Relaxed structures: Fm-3m MgO(100) on P63mc InN(11-20)

4 cells of MgO(100) on 1 of InN(11-20), with [01-1] along [0001]; the film is strained by +3.6% and −3.3% in the plane and +0.0% along its normal. The learned potential PET-MAD placed the film on the substrate, for up to three pairs of terminations. DFT then relaxed up to 6 Å on each side of the interface, with the rest of the substrate held and the rest of the film rigid, and the same atoms of each slab alone.

The interface (26 In, 36 Mg, 26 N and 36 O atoms), relaxed in r2SCAN+rVV10:
124
Lattice="5.723 0 0 0 6.1322 0 0 0 53.76" pbc="T T F"
N 0.712 1.997 6.654
N 3.573 4.13 6.657
In 2.737 2.245 6.904
In 5.599 3.882 6.907
In 0.01 0.993 8.407
In 2.872 5.137 8.409
N 3.57 1.031 8.452
N 0.709 5.1 8.453
N 0.695 2.032 10.208
In 2.865 2.053 10.246
In 0.003 4.077 10.247
N 3.556 4.099 10.209
In 0.011 1.022 11.988
N 3.566 1.022 11.988
N 0.705 5.11 11.988
In 2.872 5.11 11.988
N 0.705 2.044 13.758
In 2.872 2.044 13.758
In 0.011 4.088 13.758
N 3.566 4.088 13.758
In 0.011 1.022 15.528
N 3.566 1.022 15.528
N 0.705 5.11 15.528
In 2.872 5.11 15.528
N 0.705 2.044 17.298
In 2.872 2.044 17.298
In 0.011 4.088 17.298
N 3.566 4.088 17.298
In 0.011 1.022 19.069
N 3.566 1.022 19.069
N 0.705 5.11 19.069
In 2.872 5.11 19.069
N 0.705 2.044 20.839
In 2.872 2.044 20.839
In 0.011 4.088 20.839
N 3.566 4.088 20.839
In 0.011 1.022 22.609
N 3.566 1.022 22.609
N 0.705 5.11 22.609
In 2.872 5.11 22.609
N 0.691 2.009 24.39
In 2.861 2.073 24.358
N 3.553 4.121 24.39
In 5.722 4.057 24.356
In 5.712 0.923 26.161
N 3.556 1.098 26.167
N 0.696 5.03 26.164
In 2.851 5.205 26.163
In 2.709 2.333 27.737
In 5.571 3.794 27.73
N 0.703 1.894 27.894
N 3.566 4.233 27.895
Mg 0.856 1.5 30.101
Mg 3.719 4.612 30.102
O 2.348 2.98 30.243
O 5.208 3.129 30.248
O 2.318 6.129 30.296
O 5.18 6.114 30.295
Mg 3.774 1.47 30.437
Mg 0.912 4.64 30.437
O 0.883 1.528 32.396
O 3.762 1.526 32.425
Mg 2.324 3.04 32.399
Mg 5.185 3.07 32.398
O 0.901 4.584 32.425
O 3.744 4.582 32.396
Mg 2.321 6.127 32.409
Mg 5.182 6.115 32.409
Mg 0.885 1.524 34.497
Mg 3.751 1.524 34.515
O 2.318 3.052 34.505
O 5.18 3.058 34.505
Mg 0.889 4.586 34.515
Mg 3.747 4.585 34.497
O 2.318 6.123 34.504
O 5.18 6.118 34.504
O 0.884 1.522 36.602
O 3.746 1.522 36.602
Mg 2.315 3.054 36.602
Mg 5.177 3.054 36.602
O 0.884 4.588 36.602
O 3.746 4.588 36.602
Mg 2.315 6.121 36.602
Mg 5.177 6.121 36.602
Mg 0.884 1.522 38.694
Mg 3.746 1.522 38.694
O 2.315 3.054 38.694
O 5.177 3.054 38.694
Mg 0.884 4.588 38.694
Mg 3.746 4.588 38.694
O 2.315 6.121 38.694
O 5.177 6.121 38.694
O 0.884 1.522 40.787
O 3.746 1.522 40.787
Mg 2.315 3.054 40.787
Mg 5.177 3.054 40.787
O 0.884 4.588 40.787
O 3.746 4.588 40.787
Mg 2.315 6.121 40.787
Mg 5.177 6.121 40.787
Mg 0.882 1.521 42.881
Mg 3.744 1.521 42.881
O 2.313 3.054 42.864
O 5.175 3.054 42.864
Mg 0.882 4.587 42.881
Mg 3.744 4.587 42.881
O 2.313 6.12 42.864
O 5.175 6.12 42.864
O 0.881 1.521 44.953
O 3.742 1.521 44.953
Mg 2.312 3.054 44.971
Mg 5.174 3.054 44.971
O 0.881 4.587 44.953
O 3.742 4.587 44.953
Mg 2.312 6.12 44.971
Mg 5.174 6.12 44.971
Mg 0.881 1.521 47.053
Mg 3.743 1.521 47.053
O 2.312 3.054 47.071
O 5.174 3.054 47.071
Mg 0.881 4.587 47.053
Mg 3.743 4.587 47.053
O 2.312 6.12 47.071
O 5.174 6.12 47.071

The strained slab of Fm-3m MgO(100) alone (36 Mg and 36 O atoms), relaxed in r2SCAN+rVV10:
72
Lattice="5.723 0 0 0 6.1322 0 0 0 30.24" pbc="T T F"
O 2.262 3.051 6.717
O 5.123 3.051 6.717
O 2.262 6.117 6.717
O 5.123 6.117 6.717
Mg 0.831 1.518 6.758
Mg 3.692 1.518 6.758
Mg 0.831 4.584 6.758
Mg 3.692 4.584 6.758
O 0.831 1.518 8.839
O 3.692 1.518 8.839
Mg 2.262 3.051 8.832
Mg 5.123 3.051 8.832
O 0.831 4.584 8.839
O 3.692 4.584 8.839
Mg 2.262 6.117 8.832
Mg 5.123 6.117 8.832
Mg 0.831 1.518 10.933
Mg 3.693 1.518 10.933
O 2.262 3.051 10.932
O 5.123 3.051 10.932
Mg 0.831 4.585 10.933
Mg 3.693 4.585 10.933
O 2.262 6.117 10.932
O 5.123 6.117 10.932
O 0.831 1.518 13.028
O 3.693 1.518 13.028
Mg 2.262 3.051 13.028
Mg 5.124 3.051 13.028
O 0.831 4.585 13.028
O 3.693 4.585 13.028
Mg 2.262 6.117 13.028
Mg 5.124 6.117 13.028
Mg 0.831 1.518 15.12
Mg 3.693 1.518 15.12
O 2.262 3.051 15.12
O 5.124 3.051 15.12
Mg 0.831 4.585 15.12
Mg 3.693 4.585 15.12
O 2.262 6.117 15.12
O 5.124 6.117 15.12
O 0.831 1.518 17.212
O 3.693 1.518 17.212
Mg 2.262 3.051 17.212
Mg 5.124 3.051 17.212
O 0.831 4.585 17.212
O 3.693 4.585 17.212
Mg 2.262 6.117 17.212
Mg 5.124 6.117 17.212
Mg 0.83 1.518 19.307
Mg 3.691 1.518 19.307
O 2.26 3.051 19.29
O 5.122 3.051 19.29
Mg 0.83 4.584 19.307
Mg 3.691 4.584 19.307
O 2.26 6.117 19.29
O 5.122 6.117 19.29
O 0.828 1.518 21.378
O 3.69 1.518 21.378
Mg 2.26 3.051 21.396
Mg 5.121 3.051 21.396
O 0.828 4.584 21.378
O 3.69 4.584 21.378
Mg 2.26 6.117 21.396
Mg 5.121 6.117 21.396
Mg 0.828 1.518 23.479
Mg 3.69 1.518 23.479
O 2.259 3.051 23.496
O 5.121 3.051 23.496
Mg 0.828 4.584 23.479
Mg 3.69 4.584 23.479
O 2.259 6.117 23.496
O 5.121 6.117 23.496
